Relaxed crystal structures

Ho3S4 (Cmmm), relaxed in r2SCAN:
{"group": "Cmmm", "cell": {"a": 7.779, "b": 10.823, "c": 3.894}, "sites": [["Ho", "2a", 0, 0, 0], ["Ho", "4f", 0.25, 0.25, 0.5], ["S", "4h", 0.2418, 0, 0.5], ["S", "4i", 0, 0.2523, 0]]}

Zr3S4 (Cmmm), relaxed in r2SCAN:
{"group": "Cmmm", "cell": {"a": 7.366, "b": 10.204, "c": 3.673}, "sites": [["Zr", "2a", 0, 0, 0], ["Zr", "4f", 0.25, 0.25, 0.5], ["S", "4h", 0.2522, 0, 0.5], ["S", "4i", 0, 0.2598, 0]]}

V4C3 (Cmmm), relaxed in r2SCAN:
{"group": "Cmmm", "cell": {"a": 5.76, "b": 8.238, "c": 2.911}, "sites": [["V", "4g", 0.2584, 0, 0], ["V", "4j", 0, 0.2578, 0.5], ["C", "2c", 0.5, 0, 0.5], ["C", "4e", 0.25, 0.25, 0]]}

Th3Te4 (Cmmm), relaxed in r2SCAN:
{"group": "Cmmm", "cell": {"a": 8.934, "b": 12.42, "c": 4.419}, "sites": [["Th", "2a", 0, 0, 0], ["Th", "4f", 0.25, 0.25, 0.5], ["Te", "4h", 0.2605, 0, 0.5], ["Te", "4i", 0, 0.2634, 0]]}

Sc3S4 (Cmmm), relaxed in r2SCAN:
{"group": "Cmmm", "cell": {"a": 7.399, "b": 10.251, "c": 3.681}, "sites": [["Sc", "2a", 0, 0, 0], ["Sc", "4f", 0.25, 0.25, 0.5], ["S", "4h", 0.2425, 0, 0.5], ["S", "4i", 0, 0.2522, 0]]}

Y4Se3 (Cmmm), relaxed in r2SCAN:
{"group": "Cmmm", "cell": {"a": 8.041, "b": 11.317, "c": 4.001}, "sites": [["Y", "4g", 0.2406, 0, 0], ["Y", "4j", 0, 0.2463, 0.5], ["Se", "2c", 0.5, 0, 0.5], ["Se", "4e", 0.25, 0.25, 0]]}
